Relaxed structures: In0.5Ga0.5Sb/In0.375Al0.625Sb on In0.25Al0.75Sb(001)

Each layer is strained to the substrate's lattice, and an alloy is one quasirandom cell.

A superlattice of the two layers (Al15Ga12In21Sb48), relaxed in r2SCAN:
96
Lattice="8.8459 0 0 0 8.8459 0 0 0 38.1487" pbc="T T T"
Ga 4.44 4.474 0.74
Ga 8.823 4.479 0.708
Ga 4.445 8.791 0.726
In 8.824 8.788 0.761
Sb 2.203 4.452 2.177
Sb 6.636 4.521 2.256
Sb 2.324 8.826 2.291
Sb 6.521 8.742 2.37
In 6.597 2.246 3.918
In 2.254 2.255 3.914
Ga 6.592 6.592 3.913
In 2.246 6.597 3.957
Sb 8.73 6.633 5.461
Sb 0.003 2.207 5.563
Sb 4.534 6.53 5.58
Sb 4.425 2.318 5.682
Ga 4.464 4.459 7.226
In 8.808 4.456 7.212
In 4.461 8.813 7.219
In 8.8 8.806 7.216
Sb 2.31 4.526 8.759
Sb 6.537 4.424 8.873
Sb 2.207 8.74 8.867
Sb 6.632 0.005 8.981
In 2.243 2.244 10.401
Ga 6.598 2.247 10.42
Ga 2.246 6.597 10.404
Ga 6.604 6.604 10.413
Sb 8.745 2.317 11.949
Sb 0.001 6.532 11.855
Sb 4.426 6.635 11.957
Sb 4.521 2.206 12.053
Ga 4.454 4.45 13.489
Ga 8.807 4.456 13.498
Ga 4.462 8.815 13.514
In 8.813 8.819 13.488
Sb 2.218 4.417 14.925
Sb 2.301 0.013 15.028
Sb 6.618 4.518 15.045
Sb 6.55 8.749 15.146
In 6.6 2.242 16.704
In 2.25 2.25 16.7
In 2.242 6.603 16.659
Ga 6.598 6.601 16.687
Sb 8.759 6.558 18.217
Sb 4.505 6.616 18.318
Sb 0.003 2.291 18.366
Sb 4.425 2.221 18.47
Al 4.438 4.47 19.908
Al 8.83 4.476 19.87
Al 4.44 8.794 19.882
In 8.833 8.795 19.911
Sb 2.204 4.537 21.381
Sb 6.642 4.517 21.417
Sb 2.316 8.738 21.483
Sb 6.532 8.754 21.517
In 2.245 2.245 23.02
In 6.603 2.243 23.058
Al 2.24 6.604 23.07
Al 6.607 6.603 23.078
Sb 0.002 6.631 24.542
Sb 4.421 6.533 24.641
Sb 0.011 2.208 24.68
Sb 4.413 2.304 24.779
In 0.003 4.457 26.319
Al 4.42 4.452 26.318
In 0.003 8.805 26.315
In 4.42 8.808 26.311
Sb 2.306 4.435 27.935
Sb 6.541 4.434 27.931
Sb 2.212 8.839 28.03
Sb 6.634 8.84 28.026
Al 2.239 2.241 29.486
Al 6.607 2.24 29.486
Al 2.24 6.61 29.481
Al 6.606 6.61 29.481
Sb 0.002 6.536 30.93
Sb 0.001 2.309 30.967
Sb 4.421 6.639 31.027
Sb 4.422 2.207 31.061
Al 0.004 4.445 32.568
Al 4.42 4.444 32.551
In 0.003 8.826 32.553
Al 4.42 8.824 32.577
Sb 2.226 4.497 34.076
Sb 6.621 4.506 34.059
Sb 2.292 8.772 34.178
Sb 6.554 8.764 34.161
In 6.603 2.245 35.718
Al 2.24 6.601 35.721
Al 6.607 6.601 35.713
In 2.246 2.244 35.76
Sb 8.843 6.554 37.192
Sb 4.427 6.617 37.289
Sb 8.826 2.293 37.387
Sb 4.448 2.219 37.484
